Relaxed structures from a DFT study of these cases:
- bis(cyclopentadienyl)ruthenium adsorbed on bare NiAl(110)
- the reaction RuCp2 → C10H9Ru* + H* (by C-H scission; RuCp2 = bis(cyclopentadienyl)ruthenium) on bare NiAl(110)
- the reaction RuCp2 → Ru(C5H5)* + C5H5* (RuCp2 = bis(cyclopentadienyl)ruthenium) on bare NiAl(110)

They can include metastable forms and reference structures, such as a clean host or a free molecule. Learned potentials proposed many of the starting structures, and made any amorphous part.

A slab (Al32C10H10Ni32Ru), relaxed in r2SCAN+rVV10 with the first 32 atoms held:
85
Lattice="11.4299 0 0 -5.7149 8.0822 0 0 0 27.5" pbc="T T F"
Al 1.429 0 6
Al 4.286 0 6
Al 7.144 0 6
Al 10.001 0 6
Ni 0 2.021 6
Ni 2.858 2.021 6
Ni 5.715 2.021 6
Ni 8.572 2.021 6
Al -1.429 4.041 6
Al 1.429 4.041 6
Al 4.286 4.041 6
Al 7.144 4.041 6
Ni -2.858 6.062 6
Ni 0 6.062 6
Ni 2.858 6.062 6
Ni 5.715 6.062 6
Ni 0 0 8.021
Ni 2.858 0 8.021
Ni 5.715 0 8.021
Ni 8.572 0 8.021
Al -1.429 2.021 8.021
Al 1.429 2.021 8.021
Al 4.286 2.021 8.021
Al 7.144 2.021 8.021
Ni -2.858 4.041 8.021
Ni 0 4.041 8.021
Ni 2.858 4.041 8.021
Ni 5.715 4.041 8.021
Al -4.286 6.062 8.021
Al -1.429 6.062 8.021
Al 1.429 6.062 8.021
Al 4.286 6.062 8.021
Al 1.429 0 10.038
Al 4.286 0 10.041
Al 7.143 0 10.037
Al 10.001 0 10.038
Ni 0 2.021 10.009
Ni 2.858 2.02 10.009
Ni 5.715 2.02 10.009
Ni 8.572 2.022 10.009
Al -1.429 4.042 10.041
Al 1.428 4.042 10.037
Al 4.286 4.042 10.038
Al 7.144 4.042 10.037
Ni -2.857 6.062 10.012
Ni 0 6.062 10.011
Ni 2.859 6.062 10.013
Ni 5.713 6.062 10.012
Ni -0.001 0.001 11.939
Ni 2.855 0 11.944
Ni 5.719 0 11.944
Ni 8.571 0.002 11.939
Ni 0.003 4.042 11.944
Ni 2.856 4.04 11.939
Ni 5.716 4.04 11.939
Ni 8.57 4.042 11.944
Al -1.429 2.024 12.131
Al 1.428 2.02 12.13
Al 4.286 2.017 12.131
Al 7.143 2.021 12.131
Al -4.287 6.062 12.132
Al -1.428 6.062 12.135
Al 1.428 6.062 12.131
Al 4.286 6.062 12.156
H 2.908 4.146 14.663
H 5.606 4.155 14.717
H 2.908 7.98 14.66
H 5.605 7.981 14.725
C 3.525 4.202 15.55
C 3.521 7.925 15.549
C 4.954 4.207 15.579
C 4.95 7.926 15.583
Ru 4.215 6.064 16.483
C 3.055 4.265 16.895
C 5.368 4.272 16.942
C 3.045 7.858 16.892
C 5.358 7.86 16.949
H 2.021 4.274 17.205
H 2.011 7.844 17.198
H 6.388 4.289 17.294
H -5.053 7.847 17.305
C 4.194 4.308 17.757
C 4.181 7.82 17.758
H 4.172 4.36 18.835
H 4.155 7.768 18.836

A slab (Al32C10H10Ni32Ru), relaxed in r2SCAN+rVV10 with the first 32 atoms held:
85
Lattice="11.4299 0 0 -5.7149 8.0822 0 0 0 27.5" pbc="T T F"
Al 1.429 0 6
Al 4.286 0 6
Al 7.144 0 6
Al 10.001 0 6
Ni 0 2.021 6
Ni 2.858 2.021 6
Ni 5.715 2.021 6
Ni 8.572 2.021 6
Al -1.429 4.041 6
Al 1.429 4.041 6
Al 4.286 4.041 6
Al 7.144 4.041 6
Ni -2.858 6.062 6
Ni 0 6.062 6
Ni 2.858 6.062 6
Ni 5.715 6.062 6
Ni 0 0 8.021
Ni 2.858 0 8.021
Ni 5.715 0 8.021
Ni 8.572 0 8.021
Al -1.429 2.021 8.021
Al 1.429 2.021 8.021
Al 4.286 2.021 8.021
Al 7.144 2.021 8.021
Ni -2.858 4.041 8.021
Ni 0 4.041 8.021
Ni 2.858 4.041 8.021
Ni 5.715 4.041 8.021
Al -4.286 6.062 8.021
Al -1.429 6.062 8.021
Al 1.429 6.062 8.021
Al 4.286 6.062 8.021
Al 1.43 0 10.039
Al 4.286 0 10.039
Al 7.144 0.001 10.039
Al 10.001 0.001 10.039
Ni 0.001 2.02 10.008
Ni 2.858 2.018 10.01
Ni 5.715 2.021 10.008
Ni 8.573 2.023 10.009
Al -1.43 4.041 10.038
Al 1.429 4.04 10.04
Al 4.286 4.04 10.04
Al 7.145 4.042 10.039
Ni -2.857 6.062 10.012
Ni -0.001 6.061 10.009
Ni 2.858 6.062 10.018
Ni 5.715 6.062 10.009
Ni 0 0 11.943
Ni 2.858 0.002 11.946
Ni -2.857 4.04 11.945
Ni -0.002 4.042 11.942
Ni 2.859 4.045 11.945
Ni 5.717 4.042 11.942
Ni 0 8.081 11.943
Ni 2.858 8.078 11.943
Al -1.427 2.021 12.129
Al 1.427 2.021 12.13
Al 4.291 2.019 12.131
Al 7.143 2.02 12.129
Al -4.287 6.062 12.132
Al -1.43 6.062 12.131
Al 1.422 6.062 12.132
Al 4.294 6.062 12.135
H 0.718 4.897 15.312
C 1.669 5.406 15.343
C 1.868 6.826 15.349
H 1.091 7.575 15.314
H 3.144 3.718 15.352
C 2.955 4.78 15.369
H 5.018 5.658 15.404
C 3.949 5.81 15.386
C 3.276 7.074 15.376
H 3.75 8.043 15.368
Ru 2.712 5.979 17.17
H 3.063 3.714 18.985
C 2.887 4.778 18.981
H 0.652 4.923 18.955
C 1.61 5.419 18.965
H 4.956 5.634 19.006
C 3.889 5.795 18.992
C 1.824 6.831 18.968
C 3.233 7.064 18.985
H 1.056 7.589 18.961
H 3.717 8.028 18.993

A slab (Al32C10H10Ni32Ru), relaxed in r2SCAN+rVV10 with the first 32 atoms held:
85
Lattice="11.4299 0 0 -5.7149 8.0822 0 0 0 27.5" pbc="T T F"
Al 1.429 0 6
Al 4.286 0 6
Al 7.144 0 6
Al 10.001 0 6
Ni 0 2.021 6
Ni 2.858 2.021 6
Ni 5.715 2.021 6
Ni 8.572 2.021 6
Al -1.429 4.041 6
Al 1.429 4.041 6
Al 4.286 4.041 6
Al 7.144 4.041 6
Ni -2.858 6.062 6
Ni 0 6.062 6
Ni 2.858 6.062 6
Ni 5.715 6.062 6
Ni 0 0 8.021
Ni 2.858 0 8.021
Ni 5.715 0 8.021
Ni 8.572 0 8.021
Al -1.429 2.021 8.021
Al 1.429 2.021 8.021
Al 4.286 2.021 8.021
Al 7.144 2.021 8.021
Ni -2.858 4.041 8.021
Ni 0 4.041 8.021
Ni 2.858 4.041 8.021
Ni 5.715 4.041 8.021
Al -4.286 6.062 8.021
Al -1.429 6.062 8.021
Al 1.429 6.062 8.021
Al 4.286 6.062 8.021
Al 1.429 0.001 10.039
Al 4.287 0.001 10.039
Al 7.143 0 10.038
Al 10.001 0.002 10.038
Ni 0.001 2.022 10.009
Ni 2.858 2.02 10.006
Ni 5.716 2.019 10.009
Ni 8.571 2.021 10.007
Al -1.428 4.041 10.038
Al 1.428 4.042 10.038
Al 4.287 4.041 10.039
Al 7.144 4.042 10.039
Ni -2.856 6.062 10.009
Ni -0.001 6.062 10.011
Ni 2.857 6.062 10.009
Ni 5.715 6.063 10.015
Ni 2.858 0 11.942
Ni 5.717 0.002 11.945
Ni 8.571 0 11.941
Ni -2.856 4.042 11.941
Ni 0 4.04 11.945
Ni 2.856 4.042 11.941
Ni 5.715 4.045 11.944
Ni 5.713 8.078 11.942
Al 1.431 2.021 12.129
Al 4.284 2.021 12.128
Al 7.146 2.022 12.129
Al 10 2.021 12.129
Al -4.28 6.062 12.133
Al -1.428 6.063 12.131
Al 1.428 6.062 12.13
Al 4.279 6.062 12.134
H 3.531 4.956 15.318
C 4.505 5.421 15.348
C 4.768 6.83 15.337
H 4.027 7.613 15.295
H 5.9 3.667 15.387
C 5.761 4.737 15.388
H -3.569 5.519 15.42
C 6.8 5.72 15.398
C 6.186 7.014 15.37
H -4.726 7.96 15.351
Ru 5.559 5.968 17.173
H 3.457 4.96 18.932
C 4.654 6.854 18.946
H 3.898 7.623 18.919
H 5.852 3.721 19.021
C 5.69 4.788 19
C 4.422 5.444 18.953
C 6.705 5.793 19.02
C 6.065 7.069 18.987
H -4.87 8.028 18.993
H -3.66 5.621 19.057

A slab (Al32C10H10Ni32Ru), relaxed in r2SCAN+rVV10 with the first 32 atoms held:
85
Lattice="11.4299 0 0 -5.7149 8.0822 0 0 0 27.5" pbc="T T F"
Al 1.429 0 6
Al 4.286 0 6
Al 7.144 0 6
Al 10.001 0 6
Ni 0 2.021 6
Ni 2.858 2.021 6
Ni 5.715 2.021 6
Ni 8.572 2.021 6
Al -1.429 4.041 6
Al 1.429 4.041 6
Al 4.286 4.041 6
Al 7.144 4.041 6
Ni -2.858 6.062 6
Ni 0 6.062 6
Ni 2.858 6.062 6
Ni 5.715 6.062 6
Ni 0 0 8.021
Ni 2.858 0 8.021
Ni 5.715 0 8.021
Ni 8.572 0 8.021
Al -1.429 2.021 8.021
Al 1.429 2.021 8.021
Al 4.286 2.021 8.021
Al 7.144 2.021 8.021
Ni -2.858 4.041 8.021
Ni 0 4.041 8.021
Ni 2.858 4.041 8.021
Ni 5.715 4.041 8.021
Al -4.286 6.062 8.021
Al -1.429 6.062 8.021
Al 1.429 6.062 8.021
Al 4.286 6.062 8.021
Al 1.43 0.001 10.038
Al 4.286 0.001 10.039
Al 7.143 0.001 10.039
Al 10.001 0.002 10.039
Ni 0 2.021 10.008
Ni 2.857 2.019 10.01
Ni 5.715 2.021 10.008
Ni 8.572 2.024 10.009
Al -1.43 4.042 10.039
Al 1.429 4.041 10.039
Al 4.286 4.041 10.04
Al 7.144 4.042 10.039
Ni -2.858 6.063 10.012
Ni 0 6.062 10.009
Ni 2.857 6.063 10.018
Ni 5.715 6.063 10.01
Ni 0.001 0.001 11.941
Ni 2.857 0.003 11.945
Ni 5.715 0.001 11.943
Ni -2.858 4.041 11.945
Ni -0.001 4.042 11.942
Ni 2.856 4.047 11.945
Ni 5.716 4.043 11.942
Ni 2.856 8.079 11.944
Al -1.428 2.022 12.129
Al 1.426 2.022 12.13
Al 4.288 2.022 12.13
Al 7.142 2.022 12.13
Al -4.285 6.063 12.131
Al -1.429 6.063 12.131
Al 1.422 6.062 12.136
Al 4.292 6.063 12.137
H 5.025 4.928 15.303
C 4.081 5.449 15.346
C 3.9 6.872 15.337
H 4.684 7.611 15.281
H 7.747 0.03 15.383
H 2.586 3.781 15.411
C 2.788 4.84 15.408
C 1.809 5.882 15.434
C 2.495 7.138 15.393
H 0.739 5.745 15.478
Ru 3.091 6.06 17.187
H 5.198 5.016 18.921
C 4.037 6.931 18.944
H 4.808 7.685 18.901
H 7.868 0.057 19.011
H 2.783 3.822 19.044
C 2.964 4.885 19.019
C 4.243 5.518 18.954
C 1.968 5.908 19.047
C 2.631 7.173 19.002
H 0.902 5.753 19.099

A slab (Al32C10H10Ni32Ru), relaxed in r2SCAN+rVV10 with the first 32 atoms held:
85
Lattice="11.4299 0 0 -5.7149 8.0822 0 0 0 27.5" pbc="T T F"
Al 1.429 0 6
Al 4.286 0 6
Al 7.144 0 6
Al 10.001 0 6
Ni 0 2.021 6
Ni 2.858 2.021 6
Ni 5.715 2.021 6
Ni 8.572 2.021 6
Al -1.429 4.041 6
Al 1.429 4.041 6
Al 4.286 4.041 6
Al 7.144 4.041 6
Ni -2.858 6.062 6
Ni 0 6.062 6
Ni 2.858 6.062 6
Ni 5.715 6.062 6
Ni 0 0 8.021
Ni 2.858 0 8.021
Ni 5.715 0 8.021
Ni 8.572 0 8.021
Al -1.429 2.021 8.021
Al 1.429 2.021 8.021
Al 4.286 2.021 8.021
Al 7.144 2.021 8.021
Ni -2.858 4.041 8.021
Ni 0 4.041 8.021
Ni 2.858 4.041 8.021
Ni 5.715 4.041 8.021
Al -4.286 6.062 8.021
Al -1.429 6.062 8.021
Al 1.429 6.062 8.021
Al 4.286 6.062 8.021
Al 1.429 0 10.04
Al 4.286 0.001 10.04
Al 7.143 0 10.04
Al 10.001 -0.001 10.039
Ni -0.002 2.02 10.01
Ni 2.856 2.019 10.009
Ni 5.717 2.019 10.009
Ni 8.574 2.02 10.011
Al -1.429 4.041 10.04
Al 1.428 4.041 10.037
Al 4.286 4.041 10.044
Al 7.145 4.041 10.037
Ni -2.856 6.063 10.011
Ni -0.003 6.063 10.009
Ni 2.858 6.063 10.011
Ni 5.716 6.063 10.01
Ni 2.859 0.003 11.946
Ni 5.713 0.003 11.947
Ni 0.001 4.041 11.943
Ni 2.848 4.041 11.944
Ni 5.725 4.04 11.942
Ni 8.571 4.041 11.944
Ni 2.861 8.079 11.945
Ni 5.712 8.079 11.945
Al -1.429 2.02 12.135
Al 1.423 2.016 12.126
Al 4.288 2.022 12.125
Al 7.148 2.017 12.129
Al -4.282 6.065 12.127
Al -1.428 6.062 12.136
Al 1.423 6.066 12.122
Al 4.288 6.059 12.135
H 1.91 4.575 15.307
H 3.257 2.24 15.402
C 3.697 3.227 15.414
C 2.982 4.465 15.368
C 3.939 5.529 15.403
H 3.716 6.585 15.384
H 5.896 2.802 15.514
C 5.095 3.524 15.476
C 5.245 4.945 15.47
H 6.18 5.484 15.502
Ru 4.102 4.356 17.232
H 1.736 4.693 18.906
H 2.994 2.31 18.993
C 3.469 3.278 19.013
C 2.802 4.541 18.967
C 3.795 5.566 19.015
H 3.611 6.629 18.998
H 5.647 2.773 19.141
C 4.874 3.524 19.09
C 5.076 4.938 19.092
H 6.028 5.442 19.145

A slab (Al32C10H10Ni32Ru), relaxed in r2SCAN+rVV10 with the first 32 atoms held:
85
Lattice="11.4299 0 0 -5.7149 8.0822 0 0 0 27.5" pbc="T T F"
Al 1.429 0 6
Al 4.286 0 6
Al 7.144 0 6
Al 10.001 0 6
Ni 0 2.021 6
Ni 2.858 2.021 6
Ni 5.715 2.021 6
Ni 8.572 2.021 6
Al -1.429 4.041 6
Al 1.429 4.041 6
Al 4.286 4.041 6
Al 7.144 4.041 6
Ni -2.858 6.062 6
Ni 0 6.062 6
Ni 2.858 6.062 6
Ni 5.715 6.062 6
Ni 0 0 8.021
Ni 2.858 0 8.021
Ni 5.715 0 8.021
Ni 8.572 0 8.021
Al -1.429 2.021 8.021
Al 1.429 2.021 8.021
Al 4.286 2.021 8.021
Al 7.144 2.021 8.021
Ni -2.858 4.041 8.021
Ni 0 4.041 8.021
Ni 2.858 4.041 8.021
Ni 5.715 4.041 8.021
Al -4.286 6.062 8.021
Al -1.429 6.062 8.021
Al 1.429 6.062 8.021
Al 4.286 6.062 8.021
Ni 0.006 2.001 10.023
Ni 2.882 2.018 9.996
Ni 5.697 2.042 9.982
Al -1.468 4.032 9.974
Al 1.472 4.044 9.957
Al 4.276 4.06 10.043
Al 7.151 4.056 10.022
Ni -0.014 6.032 10.024
Ni -2.823 6.065 10.013
Al -1.416 8.079 10.012
Al 1.428 0 10.051
Al 9.995 0 10.124
Ni 8.559 2 10.057
Ni 2.836 6.092 10.119
Ni 5.703 6.091 10.081
Al 1.417 8.078 10.066
Ni 0.016 3.958 11.767
Ni 2.917 0.025 11.926
Ni 5.648 0.048 11.93
Ni -2.814 4.046 11.949
Ni 2.793 4.052 11.936
Ni 5.735 4.056 11.913
Ni 0.108 0.038 12.106
Ni 8.459 0.087 12.126
Al 1.484 2.043 12.077
Al -1.413 2.05 12.091
Al 4.279 2.068 12.145
Al 7.072 2.084 12.07
Al -4.225 6.046 12.052
Al 4.281 5.994 12.143
Al -1.438 6.094 12.208
Al 1.334 6.063 12.165
Ru -0.141 4.669 13.926
C 10.796 0.716 13.991
C 9.312 0.78 13.99
C 5.444 7.417 14.111
C 3.11 7.516 14.103
C 4.243 6.609 14.2
H -0.04 1.519 14.414
H 8.781 1.618 14.425
H 6.402 7.092 14.495
H 2.139 7.284 14.512
H 4.207 5.675 14.747
H 0.044 7.278 15.231
H -2.337 6.046 15.272
C -0.112 6.232 15.448
C -1.384 5.579 15.464
C -1.171 4.209 15.81
C 0.888 5.257 15.761
H 1.949 5.429 15.842
H -1.938 3.455 15.899
C 0.227 4.012 15.996
H 0.711 3.081 16.252

A slab (Al32C10H10Ni32Ru), relaxed in r2SCAN+rVV10 with the first 32 atoms held:
85
Lattice="11.4299 0 0 -5.7149 8.0822 0 0 0 27.5" pbc="T T F"
Al 1.429 0 6
Al 4.286 0 6
Al 7.144 0 6
Al 10.001 0 6
Ni 0 2.021 6
Ni 2.858 2.021 6
Ni 5.715 2.021 6
Ni 8.572 2.021 6
Al -1.429 4.041 6
Al 1.429 4.041 6
Al 4.286 4.041 6
Al 7.144 4.041 6
Ni -2.858 6.062 6
Ni 0 6.062 6
Ni 2.858 6.062 6
Ni 5.715 6.062 6
Ni 0 0 8.021
Ni 2.858 0 8.021
Ni 5.715 0 8.021
Ni 8.572 0 8.021
Al -1.429 2.021 8.021
Al 1.429 2.021 8.021
Al 4.286 2.021 8.021
Al 7.144 2.021 8.021
Ni -2.858 4.041 8.021
Ni 0 4.041 8.021
Ni 2.858 4.041 8.021
Ni 5.715 4.041 8.021
Al -4.286 6.062 8.021
Al -1.429 6.062 8.021
Al 1.429 6.062 8.021
Al 4.286 6.062 8.021
Al 7.143 0.009 10.029
Al 10.002 0.016 10.029
Ni 0.014 2.027 10.004
Ni 2.865 2.011 10.03
Ni 5.695 2.031 10.016
Al 1.452 4.038 10.028
Al 4.269 4.039 9.988
Ni 5.7 6.042 10.021
Ni -2.86 6.07 10.02
Ni 0.011 6.053 10.022
Ni 2.862 6.062 10.019
Al -4.295 8.081 10.023
Al -1.421 8.07 10.025
Ni 8.57 2.056 10.073
Al -1.44 4.046 10.073
Al 7.152 4.044 10.082
Ni 0.013 0.002 11.945
Ni 8.563 0.025 11.936
Ni 0.084 4.036 11.915
Ni 5.585 4.04 11.942
Ni -2.867 8.051 11.921
Ni 0.006 8.057 11.95
Ni 2.912 4.043 11.983
Al 4.278 1.934 12.11
Al -1.381 2.01 12.113
Al 1.441 2.004 12.139
Al 7.102 2.007 12.116
Ni 8.577 3.993 12.128
Al -1.428 6.053 12.113
Al 1.447 6.067 12.139
Al 4.277 6.135 12.103
Al 7.13 6.059 12.093
H 4.272 3.76 12.933
C -2.789 4.645 13.943
H 8.887 0.586 14.479
H -0.6 4.654 14.494
H 6.47 4.85 14.525
C -1.624 4.832 14.796
C 7.51 4.937 14.811
C 8.704 1.084 15.423
H 6.473 1.227 15.47
Ru 8.584 3.275 15.708
C 7.422 1.424 15.947
C -3.457 5.321 16.104
C -2.034 5.254 16.095
H -0.664 1.381 16.235
C 9.7 1.501 16.353
H -1.379 5.473 16.926
H 7.352 5.599 16.942
C 7.622 2.046 17.216
C 9.031 2.094 17.468
H 6.849 2.419 17.869
H 9.503 2.512 18.344

A slab (Al32C10H10Ni32Ru), relaxed in r2SCAN+rVV10 with the first 32 atoms held:
85
Lattice="11.4299 0 0 -5.7149 8.0822 0 0 0 27.5" pbc="T T F"
Al 1.429 0 6
Al 4.286 0 6
Al 7.144 0 6
Al 10.001 0 6
Ni 0 2.021 6
Ni 2.857 2.021 6
Ni 5.715 2.021 6
Ni 8.572 2.021 6
Al -1.429 4.041 6
Al 1.429 4.041 6
Al 4.286 4.041 6
Al 7.144 4.041 6
Ni -2.857 6.062 6
Ni 0 6.062 6
Ni 2.857 6.062 6
Ni 5.715 6.062 6
Ni 0 0 8.021
Ni 2.857 0 8.021
Ni 5.715 0 8.021
Ni 8.572 0 8.021
Al -1.429 2.021 8.021
Al 1.429 2.021 8.021
Al 4.286 2.021 8.021
Al 7.144 2.021 8.021
Ni -2.857 4.041 8.021
Ni 0 4.041 8.021
Ni 2.858 4.041 8.021
Ni 5.715 4.041 8.021
Al -4.286 6.062 8.021
Al -1.429 6.062 8.021
Al 1.429 6.062 8.021
Al 4.286 6.062 8.021
Al 4.289 0.01 10.034
Al 7.132 0.018 9.988
Al 10.001 0.004 10.042
Ni 0.007 1.976 10.037
Ni 2.852 1.994 10.019
Ni 8.566 2.048 10.019
Ni 5.721 2.065 10.037
Al -1.426 4.031 10.034
Al 1.417 4.023 9.988
Al 4.287 4.038 10.042
Ni -2.856 6.061 10.002
Ni -0.017 6.061 9.993
Ni 2.852 6.062 10
Al 7.151 4.054 10.081
Ni 5.736 6.062 10.11
Al -4.277 8.069 10.081
Ni 5.769 0.043 11.914
Ni 8.491 0.023 11.895
Ni 0.055 3.999 11.913
Ni 2.776 4.019 11.895
Ni 2.913 0.004 12.002
Ni -2.804 4.035 12.002
Al 1.41 6.063 12.029
Al 1.443 1.993 12.125
Al 4.278 2.019 12.1
Al 7.157 2.048 12.126
Al 9.993 2.023 12.098
Ni 5.683 4.068 12.061
Al -1.34 6.062 12.059
Al 4.189 6.062 12.052
Ni 5.683 8.057 12.059
Al -4.232 6.062 12.185
C 5.701 4.865 13.999
C 5.705 7.262 13.994
Ru -2.647 6.048 14.1
C 4.358 5.37 14.271
C 6.61 6.062 14.299
C 4.361 6.762 14.268
H 3.49 4.745 14.449
H 3.494 7.389 14.445
H 0.287 0.12 14.451
H 5.996 3.925 14.455
H 0.35 5.96 14.552
C -0.606 5.999 15.05
H 4.729 0.109 15.235
H -1.116 3.839 15.303
H 6.685 6.067 15.395
C -1.302 7.18 15.439
C -1.37 4.873 15.475
C -2.511 5.353 16.176
C -2.472 6.79 16.153
H -3.268 4.739 16.64
H -3.189 7.461 16.602
